Relaxed crystal structures

MgAl2O4 (Fd-3m), relaxed in SCAN:
{"group": "Fd-3m", "origin": 2, "cell": {"a": 8.063}, "sites": [["Mg", "8a", 0.125, 0.125, 0.125], ["Al", "16d", 0.5, 0.5, 0.5], ["O", "32e", 0.2635, 0.2635, 0.2635]]}
